Relaxed point defects in Bi2MnO6 (P-31c)

Each is one defect in a periodic cell, named by the atoms that it adds and removes. Nearby atoms may have rearranged, and its site needn't be the most stable one. Unless it was free, the lattice is the bulk crystal's, which may come from another functional.

One O vacancy (Bi16Mn8O47), relaxed in r2SCAN+U:
71
Lattice="5.2805 -9.1461 0 0 18.2922 0 5.2805 0 9.8828" pbc="T T T"
O 4.664 -1.827 0.401
O 4.562 -4.574 0.545
O 4.502 7.284 0.497
O 1.979 9.121 0.496
O 1.566 14.995 0.524
O 4.5 4.526 0.624
O 1.674 5.927 0.561
O 4.141 10.689 0.558
O 1.704 11.791 0.559
O 4.085 1.499 0.706
O 1.733 2.633 0.664
Bi 2.633 -1.497 1.277
Mn 5.281 -3.137 1.575
Mn 5.335 5.957 1.641
Bi 2.702 7.463 1.567
Bi 5.215 -6.207 1.713
Bi 5.271 2.914 1.714
Mn 2.616 10.52 1.652
Mn 2.664 1.526 1.924
O 3.69 -2.869 2.526
O 6.265 -7.784 2.739
O 6.206 -1.88 2.674
O 6.302 1.392 2.743
O 6.206 7.247 2.669
O 3.374 9.131 2.697
O 5.898 -4.554 2.794
O 5.983 4.56 2.793
O 3.781 6.141 2.763
O 3.394 11.882 2.752
O 3.334 0.087 2.85
O 3.465 2.805 2.887
Bi 5.221 -0.229 4.023
Bi 5.291 8.829 4.042
Bi 2.641 13.749 4.087
Bi 2.577 4.633 4.177
O 6.875 -6.227 5.415
O 4.511 1.6 5.401
O 6.968 -2.924 5.549
O 4.11 -1.849 5.501
O 7.224 -0.258 5.49
O 6.922 2.948 5.457
O 4.527 4.354 5.528
O 7.223 8.868 5.494
O 4.507 10.714 5.455
O 4.535 13.452 5.525
O 6.951 6.213 5.558
O 4.136 7.373 5.584
Bi 7.97 -7.714 6.426
Bi 7.971 1.41 6.49
Mn 5.313 2.934 6.532
Mn 7.858 -1.617 6.647
Mn 7.877 7.469 6.603
Mn 5.311 12.047 6.551
Bi 5.195 5.966 6.718
Bi 5.207 15.085 6.668
O 9.066 -6.406 7.617
O 6.18 1.62 7.6
O 8.689 8.915 7.643
O 6.259 10.779 7.597
O 6.235 -1.674 7.7
O 8.557 -0.241 7.737
O 9.077 2.737 7.675
O 5.963 4.302 7.71
O 8.686 6.153 7.733
O 6.312 7.472 7.731
O 5.975 13.445 7.7
O 8.661 -2.965 7.763
Bi 5.142 -0.047 8.889
Bi 5.353 9.057 9.028
Bi 7.878 -4.781 9.11
Bi 7.916 4.348 9.122
